Relaxed structures from a DFT study of the Ni vacancy on Si-terminated MnP-type NiSi(011)

They can include metastable forms and reference structures, such as a clean host or a free molecule. Learned potentials proposed many of the starting structures, and made any amorphous part.

A slab (Ni96Si112), relaxed in r2SCAN with the first 80 atoms held:
208
Lattice="10.2218 -12.9937 0 10.2218 12.9937 0 0 0 24" pbc="T T F"
Si 11.136 -11.628 6.5
Si 6.753 -8.38 6.5
Si 11.863 -8.38 6.5
Si 6.025 -5.131 6.5
Si 11.136 -5.131 6.5
Si 16.246 -5.131 6.5
Si 1.642 -1.883 6.5
Si 6.753 -1.883 6.5
Si 11.863 -1.883 6.5
Si 16.974 -1.883 6.5
Si 6.025 1.366 6.5
Si 11.136 1.366 6.5
Si 16.246 1.366 6.5
Si 6.753 4.614 6.5
Si 11.863 4.614 6.5
Si 11.136 7.862 6.5
Si 9.308 -9.972 7.456
Si 8.58 -6.723 7.456
Si 13.691 -6.723 7.456
Si 4.197 -3.475 7.456
Si 9.308 -3.475 7.456
Si 14.419 -3.475 7.456
Si 3.469 -0.227 7.456
Si 8.58 -0.227 7.456
Si 13.691 -0.227 7.456
Si 18.802 -0.227 7.456
Si 4.197 3.022 7.456
Si 9.308 3.022 7.456
Si 14.419 3.022 7.456
Si 8.58 6.27 7.456
Si 13.691 6.27 7.456
Si 9.308 9.519 7.456
Ni 10.261 -8.023 8.236
Ni 7.627 -4.775 8.236
Ni 12.738 -4.775 8.236
Ni 5.15 -1.527 8.236
Ni 10.261 -1.527 8.236
Ni 15.372 -1.527 8.236
Ni 2.516 1.722 8.236
Ni 7.627 1.722 8.236
Ni 12.738 1.722 8.236
Ni 17.849 1.722 8.236
Ni 5.15 4.97 8.236
Ni 10.261 4.97 8.236
Ni 15.372 4.97 8.236
Ni 7.627 8.219 8.236
Ni 12.738 8.219 8.236
Ni 10.261 11.467 8.236
Ni 10.183 -11.855 8.587
Ni 7.706 -8.607 8.587
Ni 12.816 -8.607 8.587
Ni 5.072 -5.358 8.587
Ni 10.183 -5.358 8.587
Ni 15.293 -5.358 8.587
Ni 2.595 -2.11 8.587
Ni 7.706 -2.11 8.587
Ni 12.816 -2.11 8.587
Ni 17.927 -2.11 8.587
Ni 5.072 1.138 8.587
Ni 10.183 1.138 8.587
Ni 15.293 1.138 8.587
Ni 7.706 4.387 8.587
Ni 12.816 4.387 8.587
Ni 10.183 7.635 8.587
Si 11.136 -9.907 9.367
Si 6.753 -6.659 9.367
Si 11.863 -6.659 9.367
Si 6.025 -3.41 9.367
Si 11.136 -3.41 9.367
Si 16.246 -3.41 9.367
Si 1.642 -0.162 9.367
Si 6.753 -0.162 9.367
Si 11.863 -0.162 9.367
Si 16.974 -0.162 9.367
Si 6.025 3.087 9.367
Si 11.136 3.087 9.367
Si 16.246 3.087 9.367
Si 6.753 6.335 9.367
Si 11.863 6.335 9.367
Si 11.136 9.584 9.367
Si 9.301 -8.33 10.334
Si 8.587 -5.081 10.334
Si 13.698 -5.081 10.334
Si 4.19 -1.833 10.334
Si 9.301 -1.833 10.334
Si 14.412 -1.833 10.334
Si 3.477 1.415 10.334
Si 8.587 1.415 10.334
Si 13.698 1.415 10.334
Si 18.809 1.415 10.334
Si 4.19 4.664 10.334
Si 9.301 4.664 10.334
Si 14.412 4.664 10.334
Si 8.587 7.912 10.334
Si 13.698 7.912 10.334
Si 9.301 11.161 10.334
Ni 10.257 -12.895 11.132
Ni 7.631 -9.647 11.132
Ni 12.742 -9.646 11.132
Ni 5.146 -6.398 11.132
Ni 10.257 -6.398 11.132
Ni 15.368 -6.398 11.132
Ni 2.52 -3.15 11.132
Ni 7.631 -3.15 11.132
Ni 12.742 -3.15 11.132
Ni 17.853 -3.15 11.132
Ni 5.146 0.099 11.132
Ni 10.257 0.099 11.132
Ni 15.368 0.099 11.132
Ni 7.631 3.347 11.132
Ni 12.742 3.347 11.132
Ni 10.257 6.596 11.132
Ni 10.175 -10.219 11.442
Ni 7.713 -6.971 11.442
Ni 12.824 -6.971 11.442
Ni 5.064 -3.723 11.442
Ni 10.175 -3.723 11.442
Ni 15.286 -3.723 11.442
Ni 2.602 -0.474 11.442
Ni 7.713 -0.474 11.442
Ni 12.824 -0.474 11.442
Ni 17.935 -0.474 11.442
Ni 5.064 2.774 11.442
Ni 10.175 2.774 11.442
Ni 15.286 2.774 11.442
Ni 7.713 6.023 11.442
Ni 12.824 6.023 11.442
Ni 10.175 9.271 11.442
Si 11.163 -8.286 12.215
Si 6.725 -5.037 12.215
Si 11.836 -5.037 12.215
Si 6.052 -1.789 12.215
Si 11.163 -1.789 12.215
Si 16.274 -1.789 12.215
Si 1.614 1.459 12.215
Si 6.725 1.459 12.215
Si 11.836 1.459 12.215
Si 16.947 1.459 12.215
Si 6.052 4.708 12.215
Si 11.163 4.708 12.215
Si 16.274 4.708 12.215
Si 6.725 7.956 12.215
Si 11.836 7.956 12.215
Si 11.163 11.205 12.215
Si 8.6 -10.051 13.261
Si 9.288 -6.802 13.261
Si 14.399 -6.802 13.261
Si 3.489 -3.554 13.261
Si 8.6 -3.554 13.261
Si 13.711 -3.554 13.261
Si 4.177 -0.306 13.261
Si 9.288 -0.305 13.261
Si 14.399 -0.306 13.261
Si 19.51 -0.306 13.261
Si 3.489 2.943 13.261
Si 8.6 2.943 13.261
Si 13.711 2.943 13.261
Si 9.288 6.191 13.261
Si 14.399 6.191 13.261
Si 8.6 9.44 13.261
Ni 10.29 -11.364 13.962
Ni 7.598 -8.116 13.962
Ni 12.709 -8.116 13.962
Ni 5.179 -4.868 13.962
Ni 10.29 -4.868 13.962
Ni 15.401 -4.868 13.962
Ni 2.487 -1.619 13.962
Ni 7.598 -1.619 13.962
Ni 12.709 -1.619 13.962
Ni 17.82 -1.619 13.962
Ni 5.179 1.629 13.962
Ni 10.29 1.629 13.962
Ni 15.401 1.629 13.962
Ni 7.598 4.878 13.962
Ni 12.709 4.878 13.962
Ni 10.29 8.126 13.962
Ni 10.222 -8.748 14.196
Ni 7.667 -5.5 14.196
Ni 12.777 -5.5 14.196
Ni 5.111 -2.251 14.196
Ni 10.222 -2.251 14.196
Ni 15.332 -2.251 14.196
Ni 2.556 0.997 14.196
Ni 7.667 0.997 14.196
Ni 12.777 0.997 14.196
Ni 17.888 0.997 14.196
Ni 5.111 4.245 14.196
Ni 10.222 4.245 14.196
Ni 15.332 4.245 14.196
Ni 7.667 7.494 14.196
Ni 12.777 7.494 14.196
Ni 10.222 10.742 14.196
Si 11.901 -10.051 14.966
Si 5.987 -6.803 14.966
Si 11.098 -6.803 14.966
Si 6.79 -3.554 14.966
Si 11.901 -3.554 14.966
Si 17.012 -3.554 14.966
Si 0.876 -0.306 14.966
Si 5.987 -0.306 14.966
Si 11.098 -0.306 14.966
Si 16.209 -0.306 14.966
Si 6.79 2.943 14.966
Si 11.901 2.943 14.966
Si 17.012 2.943 14.966
Si 5.987 6.191 14.966
Si 11.098 6.191 14.966
Si 11.901 9.44 14.966

A slab (Ni95Si112), relaxed in r2SCAN with the first 80 atoms held:
207
Lattice="10.2218 -12.9937 0 10.2218 12.9937 0 0 0 24" pbc="T T F"
Si 11.136 -11.628 6.5
Si 6.753 -8.38 6.5
Si 11.863 -8.38 6.5
Si 6.025 -5.131 6.5
Si 11.136 -5.131 6.5
Si 16.246 -5.131 6.5
Si 1.642 -1.883 6.5
Si 6.753 -1.883 6.5
Si 11.863 -1.883 6.5
Si 16.974 -1.883 6.5
Si 6.025 1.366 6.5
Si 11.136 1.366 6.5
Si 16.246 1.366 6.5
Si 6.753 4.614 6.5
Si 11.863 4.614 6.5
Si 11.136 7.862 6.5
Si 9.308 -9.972 7.456
Si 8.58 -6.723 7.456
Si 13.691 -6.723 7.456
Si 4.197 -3.475 7.456
Si 9.308 -3.475 7.456
Si 14.419 -3.475 7.456
Si 3.469 -0.227 7.456
Si 8.58 -0.227 7.456
Si 13.691 -0.227 7.456
Si 18.802 -0.227 7.456
Si 4.197 3.022 7.456
Si 9.308 3.022 7.456
Si 14.419 3.022 7.456
Si 8.58 6.27 7.456
Si 13.691 6.27 7.456
Si 9.308 9.519 7.456
Ni 10.261 -8.023 8.236
Ni 7.627 -4.775 8.236
Ni 12.738 -4.775 8.236
Ni 5.15 -1.527 8.236
Ni 10.261 -1.527 8.236
Ni 15.372 -1.527 8.236
Ni 2.516 1.722 8.236
Ni 7.627 1.722 8.236
Ni 12.738 1.722 8.236
Ni 17.849 1.722 8.236
Ni 5.15 4.97 8.236
Ni 10.261 4.97 8.236
Ni 15.372 4.97 8.236
Ni 7.627 8.219 8.236
Ni 12.738 8.219 8.236
Ni 10.261 11.467 8.236
Ni 10.183 -11.855 8.587
Ni 7.706 -8.607 8.587
Ni 12.816 -8.607 8.587
Ni 5.072 -5.358 8.587
Ni 10.183 -5.358 8.587
Ni 15.293 -5.358 8.587
Ni 2.595 -2.11 8.587
Ni 7.706 -2.11 8.587
Ni 12.816 -2.11 8.587
Ni 17.927 -2.11 8.587
Ni 5.072 1.138 8.587
Ni 10.183 1.138 8.587
Ni 15.293 1.138 8.587
Ni 7.706 4.387 8.587
Ni 12.816 4.387 8.587
Ni 10.183 7.635 8.587
Si 11.136 -9.907 9.367
Si 6.753 -6.659 9.367
Si 11.863 -6.659 9.367
Si 6.025 -3.41 9.367
Si 11.136 -3.41 9.367
Si 16.246 -3.41 9.367
Si 1.642 -0.162 9.367
Si 6.753 -0.162 9.367
Si 11.863 -0.162 9.367
Si 16.974 -0.162 9.367
Si 6.025 3.087 9.367
Si 11.136 3.087 9.367
Si 16.246 3.087 9.367
Si 6.753 6.335 9.367
Si 11.863 6.335 9.367
Si 11.136 9.584 9.367
Si 9.305 -8.324 10.34
Si 8.581 -5.087 10.342
Si 13.702 -5.071 10.325
Si 4.189 -1.833 10.333
Si 9.297 -1.843 10.337
Si 14.419 -1.828 10.338
Si 3.467 1.437 10.346
Si 8.589 1.401 10.332
Si 13.697 1.401 10.334
Si 18.816 1.438 10.346
Si 4.185 4.648 10.337
Si 9.311 4.661 10.328
Si 14.395 4.654 10.323
Si 8.591 7.917 10.332
Si 13.686 7.916 10.328
Si 9.297 11.165 10.333
Ni 10.26 -12.889 11.125
Ni 5.125 -6.396 11.109
Ni 15.387 -6.396 11.076
Ni 2.516 -3.151 11.131
Ni 7.626 -3.154 11.141
Ni 17.854 -3.153 11.135
Ni 12.749 -3.146 11.141
Ni 5.136 0.099 11.14
Ni 10.257 0.086 11.13
Ni 7.649 3.338 11.114
Ni 12.73 3.334 11.12
Ni 10.257 6.596 11.127
Ni 7.635 -9.63 11.158
Ni 12.736 -9.632 11.192
Ni 10.246 -6.397 11.166
Ni 15.376 0.102 11.15
Ni 7.691 -6.974 11.429
Ni 12.833 -6.957 11.41
Ni 5.054 -3.725 11.436
Ni 10.172 -3.734 11.448
Ni 15.294 -3.724 11.445
Ni 2.602 -0.483 11.432
Ni 7.709 -0.482 11.443
Ni 12.827 -0.484 11.445
Ni 17.941 -0.466 11.446
Ni 5.065 2.77 11.446
Ni 10.177 2.762 11.433
Ni 15.28 2.756 11.43
Ni 7.732 6.024 11.428
Ni 12.812 6.019 11.434
Ni 10.174 9.277 11.444
Ni 10.186 -10.196 11.483
Si 6.704 -5.048 12.204
Si 11.852 -5.029 12.202
Si 6.043 -1.794 12.216
Si 11.163 -1.797 12.214
Si 16.282 -1.788 12.219
Si 1.624 1.447 12.226
Si 11.833 1.447 12.213
Si 6.724 1.458 12.21
Si 16.973 1.476 12.223
Si 6.077 4.703 12.165
Si 11.157 4.7 12.208
Si 16.207 4.712 12.162
Si 6.72 7.943 12.226
Si 11.831 7.954 12.212
Si 11.165 11.209 12.22
Si 11.139 -8.248 12.267
Si 14.493 -6.756 13.188
Si 8.607 2.923 13.244
Si 13.693 2.915 13.244
Si 14.379 6.189 13.249
Si 8.682 -9.965 13.328
Si 9.257 -6.917 13.32
Si 3.479 -3.561 13.261
Si 8.597 -3.609 13.273
Si 13.73 -3.584 13.281
Si 4.163 -0.322 13.271
Si 9.285 -0.334 13.257
Si 14.398 -0.326 13.276
Si 19.514 -0.293 13.257
Si 9.288 6.186 13.253
Si 8.602 9.435 13.259
Si 3.453 2.884 13.357
Ni 12.841 -8.114 13.737
Ni 7.484 -8.117 13.851
Ni 10.271 -4.957 13.934
Ni 15.404 1.62 13.945
Ni 7.605 4.861 13.932
Ni 10.306 -11.348 13.989
Ni 5.158 -4.882 13.952
Ni 15.427 -4.866 14.011
Ni 7.599 -1.656 13.956
Ni 12.706 -1.658 13.968
Ni 2.48 -1.641 13.982
Ni 17.832 -1.619 13.962
Ni 5.191 1.612 13.964
Ni 10.287 1.604 13.958
Ni 12.696 4.859 13.951
Ni 10.288 8.118 13.959
Ni 5.137 4.232 14.123
Ni 12.783 -5.567 14.166
Ni 7.63 -5.547 14.172
Ni 5.11 -2.27 14.2
Ni 10.216 -2.287 14.187
Ni 15.347 -2.259 14.203
Ni 2.562 0.969 14.177
Ni 7.673 0.98 14.184
Ni 12.769 0.972 14.195
Ni 17.907 1.015 14.204
Ni 10.216 4.232 14.187
Ni 15.279 4.243 14.164
Ni 7.673 7.488 14.203
Ni 12.766 7.483 14.195
Ni 10.219 10.745 14.2
Si 11.315 -9.499 14.676
Si 11.155 -7.085 14.811
Si 11.873 -3.64 14.903
Si 0.881 -0.291 14.946
Si 5.993 -0.322 14.945
Si 6.794 2.936 14.949
Si 17.008 2.978 14.898
Si 5.944 -6.822 14.991
Si 6.782 -3.599 14.956
Si 17.04 -3.547 14.985
Si 11.091 -0.337 14.96
Si 16.231 -0.301 14.953
Si 11.893 2.925 14.959
Si 5.996 6.155 14.975
Si 11.093 6.176 14.965
Si 11.89 9.425 14.967

A slab (Ni95Si112), relaxed in r2SCAN with the first 80 atoms held:
207
Lattice="10.2218 -12.9937 0 10.2218 12.9937 0 0 0 24" pbc="T T F"
Si 11.136 -11.628 6.5
Si 6.753 -8.38 6.5
Si 11.863 -8.38 6.5
Si 6.025 -5.131 6.5
Si 11.136 -5.131 6.5
Si 16.246 -5.131 6.5
Si 1.642 -1.883 6.5
Si 6.753 -1.883 6.5
Si 11.863 -1.883 6.5
Si 16.974 -1.883 6.5
Si 6.025 1.366 6.5
Si 11.136 1.366 6.5
Si 16.246 1.366 6.5
Si 6.753 4.614 6.5
Si 11.863 4.614 6.5
Si 11.136 7.862 6.5
Si 9.308 -9.972 7.456
Si 8.58 -6.723 7.456
Si 13.691 -6.723 7.456
Si 4.197 -3.475 7.456
Si 9.308 -3.475 7.456
Si 14.419 -3.475 7.456
Si 3.469 -0.227 7.456
Si 8.58 -0.227 7.456
Si 13.691 -0.227 7.456
Si 18.802 -0.227 7.456
Si 4.197 3.022 7.456
Si 9.308 3.022 7.456
Si 14.419 3.022 7.456
Si 8.58 6.27 7.456
Si 13.691 6.27 7.456
Si 9.308 9.519 7.456
Ni 10.261 -8.023 8.236
Ni 7.627 -4.775 8.236
Ni 12.738 -4.775 8.236
Ni 5.15 -1.527 8.236
Ni 10.261 -1.527 8.236
Ni 15.372 -1.527 8.236
Ni 2.516 1.722 8.236
Ni 7.627 1.722 8.236
Ni 12.738 1.722 8.236
Ni 17.849 1.722 8.236
Ni 5.15 4.97 8.236
Ni 10.261 4.97 8.236
Ni 15.372 4.97 8.236
Ni 7.627 8.219 8.236
Ni 12.738 8.219 8.236
Ni 10.261 11.467 8.236
Ni 10.183 -11.855 8.587
Ni 7.706 -8.607 8.587
Ni 12.816 -8.607 8.587
Ni 5.072 -5.358 8.587
Ni 10.183 -5.358 8.587
Ni 15.293 -5.358 8.587
Ni 2.595 -2.11 8.587
Ni 7.706 -2.11 8.587
Ni 12.816 -2.11 8.587
Ni 17.927 -2.11 8.587
Ni 5.072 1.138 8.587
Ni 10.183 1.138 8.587
Ni 15.293 1.138 8.587
Ni 7.706 4.387 8.587
Ni 12.816 4.387 8.587
Ni 10.183 7.635 8.587
Si 11.136 -9.907 9.367
Si 6.753 -6.659 9.367
Si 11.863 -6.659 9.367
Si 6.025 -3.41 9.367
Si 11.136 -3.41 9.367
Si 16.246 -3.41 9.367
Si 1.642 -0.162 9.367
Si 6.753 -0.162 9.367
Si 11.863 -0.162 9.367
Si 16.974 -0.162 9.367
Si 6.025 3.087 9.367
Si 11.136 3.087 9.367
Si 16.246 3.087 9.367
Si 6.753 6.335 9.367
Si 11.863 6.335 9.367
Si 11.136 9.584 9.367
Si 9.3 -8.341 10.335
Si 8.588 -5.087 10.329
Si 13.7 -5.087 10.336
Si 4.189 -1.842 10.334
Si 9.303 -1.836 10.331
Si 14.409 -1.838 10.333
Si 3.468 1.412 10.34
Si 8.587 1.415 10.333
Si 13.696 1.414 10.334
Si 18.806 1.428 10.345
Si 4.188 4.658 10.338
Si 9.299 4.663 10.333
Si 14.408 4.666 10.332
Si 8.586 7.912 10.336
Si 13.691 7.919 10.338
Si 9.302 11.174 10.336
Ni 12.739 -9.651 11.149
Ni 5.142 -6.395 11.132
Ni 10.261 -6.403 11.116
Ni 15.366 -6.403 11.143
Ni 7.636 -3.156 11.125
Ni 12.739 -3.156 11.13
Ni 17.856 -3.146 11.135
Ni 5.152 0.093 11.113
Ni 10.255 0.096 11.128
Ni 15.365 0.097 11.125
Ni 7.63 3.346 11.128
Ni 12.738 3.346 11.126
Ni 10.256 6.591 11.132
Ni 10.249 -12.882 11.164
Ni 7.64 -9.643 11.19
Ni 2.518 -3.143 11.157
Ni 10.18 -10.226 11.443
Ni 7.717 -6.976 11.435
Ni 12.823 -6.979 11.439
Ni 5.069 -3.731 11.438
Ni 10.175 -3.726 11.437
Ni 15.285 -3.725 11.442
Ni 2.604 -0.485 11.437
Ni 7.719 -0.478 11.437
Ni 12.82 -0.479 11.438
Ni 17.933 -0.47 11.445
Ni 5.057 2.769 11.443
Ni 10.173 2.774 11.438
Ni 15.282 2.775 11.439
Ni 7.711 6.021 11.444
Ni 12.821 6.023 11.444
Ni 10.174 9.27 11.437
Si 11.156 -8.288 12.215
Si 6.73 -5.043 12.212
Si 11.831 -5.046 12.212
Si 6.064 -1.798 12.204
Si 11.159 -1.793 12.214
Si 16.272 -1.787 12.207
Si 1.6 1.439 12.214
Si 6.725 1.456 12.207
Si 11.83 1.456 12.208
Si 16.939 1.462 12.209
Si 6.051 4.699 12.22
Si 11.165 4.703 12.218
Si 16.262 4.715 12.198
Si 6.731 7.959 12.211
Si 11.829 7.953 12.221
Si 11.135 11.215 12.212
Si 9.295 -6.793 13.236
Si 4.218 -0.32 13.233
Si 8.749 -10.203 13.339
Si 14.381 -6.827 13.271
Si 3.507 -3.579 13.267
Si 8.601 -3.554 13.255
Si 13.699 -3.567 13.254
Si 9.288 -0.311 13.257
Si 14.389 -0.314 13.25
Si 19.534 -0.211 13.328
Si 3.489 2.938 13.295
Si 8.598 2.941 13.255
Si 13.696 2.941 13.255
Si 9.287 6.187 13.262
Si 14.4 6.182 13.27
Si 8.611 9.451 13.265
Ni 7.631 -8.176 13.882
Ni 15.396 -4.881 13.947
Ni 2.51 -1.631 13.904
Ni 17.819 -1.61 13.938
Ni 12.681 -8.143 13.971
Ni 5.197 -4.886 13.966
Ni 10.29 -4.862 13.96
Ni 7.599 -1.624 13.964
Ni 12.703 -1.628 13.957
Ni 5.194 1.623 13.958
Ni 10.286 1.625 13.957
Ni 15.371 1.616 13.951
Ni 7.597 4.874 13.964
Ni 12.707 4.874 13.972
Ni 10.289 8.117 13.969
Ni 10.201 -8.721 14.2
Ni 7.679 -5.509 14.19
Ni 12.774 -5.507 14.195
Ni 5.124 -2.263 14.186
Ni 10.221 -2.254 14.198
Ni 15.316 -2.266 14.178
Ni 17.835 0.949 14.169
Ni 2.586 0.969 14.158
Ni 7.668 0.994 14.188
Ni 12.769 0.993 14.188
Ni 5.114 4.237 14.209
Ni 10.219 4.24 14.198
Ni 15.343 4.222 14.177
Ni 7.666 7.496 14.194
Ni 12.777 7.49 14.202
Ni 10.229 10.742 14.201
Si 11.697 -10.214 14.768
Si 6.033 -6.851 14.93
Si 17.006 -3.545 14.939
Si 0.92 -0.272 14.882
Si 17.034 2.911 14.892
Si 11.091 -6.788 14.964
Si 6.801 -3.563 14.967
Si 11.9 -3.559 14.972
Si 5.986 -0.307 14.972
Si 11.097 -0.31 14.964
Si 16.171 -0.335 14.972
Si 6.797 2.936 14.973
Si 11.896 2.934 14.969
Si 5.986 6.189 14.955
Si 11.094 6.186 14.968
Si 11.902 9.454 14.953

A slab (Ni95Si112), relaxed in r2SCAN with the first 80 atoms held:
207
Lattice="10.2218 -12.9937 0 10.2218 12.9937 0 0 0 24" pbc="T T F"
Si 11.136 -11.628 6.5
Si 6.753 -8.38 6.5
Si 11.863 -8.38 6.5
Si 6.025 -5.131 6.5
Si 11.136 -5.131 6.5
Si 16.246 -5.131 6.5
Si 1.642 -1.883 6.5
Si 6.753 -1.883 6.5
Si 11.863 -1.883 6.5
Si 16.974 -1.883 6.5
Si 6.025 1.366 6.5
Si 11.136 1.366 6.5
Si 16.246 1.366 6.5
Si 6.753 4.614 6.5
Si 11.863 4.614 6.5
Si 11.136 7.862 6.5
Si 9.308 -9.972 7.456
Si 8.58 -6.723 7.456
Si 13.691 -6.723 7.456
Si 4.197 -3.475 7.456
Si 9.308 -3.475 7.456
Si 14.419 -3.475 7.456
Si 3.469 -0.227 7.456
Si 8.58 -0.227 7.456
Si 13.691 -0.227 7.456
Si 18.802 -0.227 7.456
Si 4.197 3.022 7.456
Si 9.308 3.022 7.456
Si 14.419 3.022 7.456
Si 8.58 6.27 7.456
Si 13.691 6.27 7.456
Si 9.308 9.519 7.456
Ni 10.261 -8.023 8.236
Ni 7.627 -4.775 8.236
Ni 12.738 -4.775 8.236
Ni 5.15 -1.527 8.236
Ni 10.261 -1.527 8.236
Ni 15.372 -1.527 8.236
Ni 2.516 1.722 8.236
Ni 7.627 1.722 8.236
Ni 12.738 1.722 8.236
Ni 17.849 1.722 8.236
Ni 5.15 4.97 8.236
Ni 10.261 4.97 8.236
Ni 15.372 4.97 8.236
Ni 7.627 8.219 8.236
Ni 12.738 8.219 8.236
Ni 10.261 11.467 8.236
Ni 10.183 -11.855 8.587
Ni 7.706 -8.607 8.587
Ni 12.816 -8.607 8.587
Ni 5.072 -5.358 8.587
Ni 10.183 -5.358 8.587
Ni 15.293 -5.358 8.587
Ni 2.595 -2.11 8.587
Ni 7.706 -2.11 8.587
Ni 12.816 -2.11 8.587
Ni 17.927 -2.11 8.587
Ni 5.072 1.138 8.587
Ni 10.183 1.138 8.587
Ni 15.293 1.138 8.587
Ni 7.706 4.387 8.587
Ni 12.816 4.387 8.587
Ni 10.183 7.635 8.587
Si 11.136 -9.907 9.367
Si 6.753 -6.659 9.367
Si 11.863 -6.659 9.367
Si 6.025 -3.41 9.367
Si 11.136 -3.41 9.367
Si 16.246 -3.41 9.367
Si 1.642 -0.162 9.367
Si 6.753 -0.162 9.367
Si 11.863 -0.162 9.367
Si 16.974 -0.162 9.367
Si 6.025 3.087 9.367
Si 11.136 3.087 9.367
Si 16.246 3.087 9.367
Si 6.753 6.335 9.367
Si 11.863 6.335 9.367
Si 11.136 9.584 9.367
Si 9.312 -8.329 10.338
Si 8.589 -5.087 10.339
Si 13.701 -5.07 10.333
Si 4.195 -1.844 10.333
Si 9.298 -1.837 10.335
Si 14.414 -1.833 10.337
Si 3.489 1.427 10.328
Si 8.586 1.417 10.331
Si 13.694 1.417 10.332
Si 18.825 1.419 10.334
Si 4.19 4.663 10.338
Si 9.303 4.669 10.33
Si 14.412 4.668 10.335
Si 8.587 7.922 10.335
Si 13.693 7.917 10.341
Si 9.294 11.172 10.331
Ni 10.257 -12.889 11.132
Ni 7.631 -9.65 11.11
Ni 12.739 -9.64 11.15
Ni 5.142 -6.399 11.14
Ni 15.374 -6.389 11.12
Ni 7.634 -3.156 11.138
Ni 12.743 -3.144 11.139
Ni 17.857 -3.139 11.14
Ni 5.154 0.095 11.113
Ni 10.252 0.095 11.124
Ni 15.365 0.102 11.122
Ni 7.637 3.354 11.119
Ni 12.735 3.352 11.121
Ni 10.256 6.599 11.128
Ni 10.257 -6.402 11.156
Ni 2.516 -3.146 11.151
Ni 7.712 -6.98 11.442
Ni 12.827 -6.958 11.427
Ni 5.067 -3.729 11.442
Ni 10.176 -3.728 11.449
Ni 15.291 -3.713 11.448
Ni 2.609 -0.496 11.414
Ni 7.714 -0.471 11.442
Ni 12.819 -0.473 11.438
Ni 10.172 2.777 11.434
Ni 15.278 2.782 11.439
Ni 7.718 6.033 11.44
Ni 12.819 6.024 11.442
Ni 10.173 9.28 11.443
Ni 10.179 -10.219 11.492
Ni 17.948 -0.449 11.461
Ni 5.052 2.785 11.454
Si 11.181 -8.279 12.233
Si 6.729 -5.044 12.218
Si 11.843 -5.034 12.224
Si 6.057 -1.792 12.213
Si 11.159 -1.788 12.215
Si 16.287 -1.773 12.217
Si 1.656 1.439 12.152
Si 6.719 1.472 12.2
Si 11.829 1.461 12.202
Si 16.927 1.463 12.202
Si 6.056 4.711 12.195
Si 11.158 4.71 12.216
Si 16.276 4.703 12.226
Si 6.727 7.964 12.224
Si 11.825 7.954 12.224
Si 11.137 11.228 12.218
Si 8.549 -10.053 13.25
Si 14.421 -6.766 13.246
Si 4.185 -0.323 13.227
Si 8.602 2.948 13.246
Si 13.688 2.957 13.25
Si 9.274 -6.838 13.28
Si 3.492 -3.564 13.267
Si 8.606 -3.575 13.276
Si 13.718 -3.545 13.272
Si 9.287 -0.31 13.254
Si 14.389 -0.299 13.251
Si 19.585 -0.205 13.348
Si 9.286 6.211 13.26
Si 14.385 6.192 13.266
Si 8.61 9.475 13.267
Si 3.398 2.929 13.373
Ni 12.762 -8.066 13.863
Ni 2.485 -1.628 13.924
Ni 5.171 1.634 13.929
Ni 15.361 1.638 13.948
Ni 7.599 4.881 13.943
Ni 7.578 -8.122 13.985
Ni 5.178 -4.874 13.962
Ni 10.295 -4.913 13.984
Ni 15.414 -4.85 13.988
Ni 7.598 -1.625 13.964
Ni 12.703 -1.611 13.956
Ni 17.838 -1.576 13.965
Ni 10.283 1.63 13.952
Ni 12.693 4.886 13.972
Ni 10.282 8.149 13.983
Ni 2.558 0.951 14.112
Ni 10.204 -8.84 14.151
Ni 7.661 -5.512 14.205
Ni 12.787 -5.477 14.205
Ni 5.114 -2.254 14.196
Ni 10.216 -2.256 14.195
Ni 15.335 -2.234 14.191
Ni 7.667 0.999 14.174
Ni 12.762 1.005 14.183
Ni 17.852 0.995 14.154
Ni 5.108 4.239 14.155
Ni 15.316 4.24 14.199
Ni 10.212 4.258 14.196
Ni 7.668 7.517 14.21
Ni 12.766 7.503 14.213
Ni 10.212 10.806 14.223
Si 10.608 -11.131 14.337
Si 11.161 -6.914 14.89
Si 5.977 -0.288 14.935
Si 6.776 2.942 14.938
Si 5.974 -6.81 14.967
Si 6.789 -3.561 14.968
Si 11.895 -3.549 14.951
Si 17.028 -3.513 14.958
Si 11.091 -0.304 14.965
Si 16.188 -0.285 14.963
Si 11.886 2.945 14.965
Si 16.987 2.919 14.991
Si 5.986 6.176 14.952
Si 11.083 6.202 14.979
Si 11.892 9.475 14.95
Si 0.975 -0.34 15.156
